Relaxed surfaces of LiTeIn3P3GaS (C2)

Miller indices refer to the conventional cell with roughly a = 5.8 Å, b = 29.7 Å, c = 5.8 Å, beta = 90.7°. A slab's termination, or an adsorbate's site, needn't be the most stable one. Unless it was free, the lattice is the bulk crystal's, which may come from another functional.

A (101) slab (12 Ga, 36 In, 12 Li, 36 P, 12 S and 12 Te atoms), relaxed in r2SCAN+rVV10 with the first 40 atoms held:
120
Lattice="8.2674 0 0 0 29.4986 0 0 0 24.7443" pbc="T T F"
S 2.117 1.26 11.34
P 1.993 6.922 11.257
Te 6.249 12.981 11.336
P 2.116 18.932 11.251
P 6.337 24.413 11.324
Li 0.028 0.007 11.352
Li 4.162 0.001 11.352
S 6.207 1.26 11.364
Ga 0.028 5.566 11.352
In 4.162 5.571 11.352
P 6.331 6.922 11.447
In 0.028 11.148 11.352
In 4.162 11.211 11.352
Te 2.075 12.981 11.368
In 4.162 17.446 11.352
In 0.028 17.49 11.352
Ga 0.028 23.052 11.352
In 4.162 23.073 11.352
P 1.986 24.413 11.38
P 6.208 18.932 11.453
P 0.056 4.183 13.291
P 8.201 21.671 13.297
In 2.102 2.696 13.392
In 6.236 2.74 13.392
In 2.102 8.324 13.392
Ga 6.236 8.303 13.392
P 4.278 9.664 13.365
P 8.194 9.664 13.42
Li 2.102 14.75 13.392
Li 6.236 14.756 13.392
S 0.057 16.009 13.38
S 4.147 16.009 13.404
In 2.102 20.321 13.392
Ga 6.236 20.315 13.392
In 6.236 25.898 13.392
In 2.102 25.96 13.392
Te 0.015 27.73 13.408
Te 4.189 27.73 13.376
P 4.148 4.183 13.493
P 4.271 21.671 13.487
Te 6.207 12.865 6.685
Te 2.099 12.987 6.671
P 6.099 6.973 7.017
P 6.227 19.029 7.026
P 2.219 24.545 7.017
P 6.08 24.464 7.052
Li 0.037 0.344 7.205
Li 4.135 0.365 7.24
S 6.231 1.347 7.223
S 2.074 1.424 7.203
P 2.214 7.083 7.181
P 2.067 19.164 7.204
In 0.044 23.434 7.64
In 0.026 5.85 7.692
In 4.106 11.446 7.682
In 0.065 11.49 7.676
Ga 4.116 23.413 7.723
Ga 4.162 5.878 7.772
In 0.02 17.863 7.768
In 4.14 17.898 7.775
Li 6.223 14.678 9.113
Te 0.026 27.728 9.093
In 6.231 2.621 9.213
In 2.077 2.662 9.219
Ga 2.09 8.209 9.239
In 6.216 8.22 9.232
Li 2.088 14.7 9.153
In 2.09 25.906 9.215
In 6.217 25.92 9.181
Te 4.149 27.734 9.18
P 4.169 4.132 9.282
P 0.127 9.626 9.287
P 4.048 9.629 9.349
S 0.01 15.949 9.328
S 4.167 15.948 9.302
Ga 2.081 20.305 9.297
In 6.231 20.308 9.277
P 4.053 21.642 9.254
P 0.125 21.652 9.446
P 0.005 4.126 9.502
P 6.259 18.875 15.243
P 6.139 6.903 15.299
S 2.097 1.199 15.442
S 6.254 1.2 15.416
Ga 4.183 5.556 15.447
P 2.216 24.378 15.395
In 0.033 5.558 15.467
P 2.211 6.893 15.49
In 4.174 11.157 15.529
In 0.033 17.37 15.531
In 4.187 17.411 15.526
P 2.095 18.881 15.463
In 0.048 22.969 15.512
Ga 4.174 22.958 15.506
P 6.138 24.375 15.457
In 0.047 11.171 15.563
Te 2.116 12.985 15.564
Li 0.041 29.427 15.631
Li 4.176 29.449 15.591
Te 6.238 12.979 15.651
In 2.124 3.149 16.97
In 6.244 3.114 16.976
Ga 2.148 8.663 17.022
Ga 2.102 20.628 16.972
In 6.22 8.685 17.105
In 6.239 20.6 17.052
In 2.158 26.196 17.063
In 6.2 26.239 17.069
P 4.198 4.415 17.54
Li 2.129 15.114 17.504
Li 6.227 15.094 17.539
S 0.034 16.096 17.521
S 4.19 16.173 17.541
P 4.05 21.832 17.563
P 0.038 4.28 17.718
P 0.184 9.715 17.692
P 4.045 9.796 17.727
P 0.165 21.722 17.727
Te 0.057 27.614 18.06
Te 4.165 27.736 18.074

A (010) slab (2 Ga, 6 In, 2 Li, 6 P, 2 S and 2 Te atoms), relaxed in r2SCAN+rVV10 with the first 8 atoms held:
20
Lattice="5.7986 0 0 0.0749 5.8183 0 0 0 27.32" pbc="T T F"
Ga 0 0 11.848
In 2.937 2.909 11.827
P 4.362 1.315 13.229
P 1.512 4.503 13.229
Ga 2.899 0 14.585
In 0.037 2.909 14.58
P 1.554 1.397 15.968
P 4.319 4.421 15.968
Te 4.276 1.52 7.163
Te 1.597 4.298 7.163
In 0.037 2.909 8.932
In 2.899 0 8.989
P 1.369 1.394 10.515
P 4.505 4.424 10.515
In 0 0 17.392
In 2.937 2.909 17.444
S 4.404 1.466 18.974
S 1.47 4.352 18.974
Li 2.899 0 19.868
Li 0.037 2.909 19.998

A (150) slab (6 Ga, 18 In, 6 Li, 18 P, 6 S and 6 Te atoms), relaxed in r2SCAN+rVV10 with the first 20 atoms held:
60
Lattice="5.8187 0 0 -0.1865 20.6799 0 0 0 25.2149" pbc="T T F"
Li 5.744 4.069 11.305
Te 4.311 1.769 11.498
S 4.264 5.996 11.478
In 5.707 8.051 11.457
P 4.29 10.156 11.542
Ga 5.67 12.098 11.544
P 4.336 14.079 11.625
Ga 5.632 16.082 11.693
P 4.217 18.002 11.705
In 5.595 20.144 11.767
Li 2.797 6.097 13.377
S 1.331 7.994 13.512
P 1.231 12.067 13.486
Te 1.358 3.837 13.602
In 2.76 10.051 13.556
In 2.723 14.134 13.608
P 1.11 16.116 13.698
In 2.686 18.129 13.747
In 2.835 1.54 13.791
P 1.154 20.168 13.91
Te 3.958 18.033 7.039
S 4.437 2.081 7.233
P 4.291 6.208 7.188
P 4.27 10.054 7.308
P 4.076 13.827 7.345
Li 5.132 20.608 7.448
In 5.501 4.103 7.814
Ga 5.37 8.107 7.926
Ga 5.283 11.984 8.049
In 5.358 15.866 7.97
Li 2.932 1.999 9.064
In 2.915 6.021 9.336
P 1.35 8.023 9.386
In 2.815 10.089 9.428
Te 1.212 20.394 9.383
S 1.526 3.954 9.454
P 1.205 12.066 9.594
In 2.781 14.069 9.566
In 2.782 18.16 9.581
P 1.252 16.112 9.787
S 4.202 9.984 15.6
In 5.601 12.024 15.583
Te 4.283 5.942 15.704
Li 0.077 8.175 15.725
P 4.234 14.19 15.676
Ga 5.602 16.151 15.722
P 4.384 1.409 15.83
P 4.277 18.135 15.757
Ga 5.59 20.149 15.884
In 5.728 3.589 15.988
In 2.263 14.197 17.216
In 2.279 18.181 17.306
In 2.447 1.56 17.438
Li 2.713 10.08 17.466
In 2.253 5.785 17.569
S 1.244 12.019 17.592
P 0.891 16.147 17.823
P 0.924 20.165 17.95
P 1.203 3.581 18.195
Te 1.147 8.099 18.299

A (061) slab (6 Ga, 18 In, 6 Li, 18 P, 6 S and 6 Te atoms), relaxed in r2SCAN+rVV10 with the first 23 atoms held:
60
Lattice="5.7986 0 0 -2.6748 22.8519 0 0 0 25.195" pbc="T T F"
S -1.332 14.267 10.487
Li 0.112 16.185 10.514
Te -1.293 18.44 10.925
In 0.15 20.732 11.388
P -1.378 22.758 11.62
In 2.862 1.925 11.668
P 1.437 4.047 11.71
Ga 2.899 5.927 11.897
P 1.554 7.887 12.051
In 2.937 10.001 12.211
S 1.482 12.034 12.374
Li 2.974 13.959 12.388
Te 1.517 16.214 12.807
In 3.012 18.47 13.218
P 1.677 20.623 13.424
Ga 3.049 22.568 13.562
P 4.287 1.612 13.767
In -0.037 3.702 13.77
P 4.244 5.752 13.855
In 0 7.751 14.055
S 4.392 9.823 14.243
Li 0.037 11.741 14.27
Te -1.368 13.996 14.681
Te 1.28 0.302 6.914
P 1.069 4.42 7.68
P 1.417 8.489 7.823
In 2.544 2.42 7.992
P 1.455 12.243 8.074
In 2.505 6.319 8.384
S 1.522 16.362 8.584
Ga 2.554 10.312 8.659
In 2.609 14.308 8.867
Te 1.331 20.842 8.893
Li 2.571 18.395 9.015
In 0.007 0.002 9.362
P 4.429 2.187 9.672
Ga -0.008 4.131 9.768
P 4.382 6.04 10.044
In 0.037 8.141 9.958
P 4.355 10.197 10.132
In 0.09 12.23 10.232
In 0.107 16.275 15.214
P -1.393 18.322 15.346
In 0.156 20.342 15.489
P -1.288 22.475 15.458
Ga 2.841 1.487 15.688
P 1.472 3.47 15.835
In 2.816 5.622 15.928
Li 2.779 9.803 15.986
S 1.444 7.698 16.15
In 2.42 14.021 16.554
Ga 2.615 18.139 16.817
Te 1.221 11.665 17.002
In 2.645 22.139 17.12
In 5.292 3.204 17.351
P 1.468 16.214 17.383
P 1.495 20.001 17.668
P 3.874 1.251 17.831
Li -0.001 7.046 17.819
S 4.231 5.365 17.984
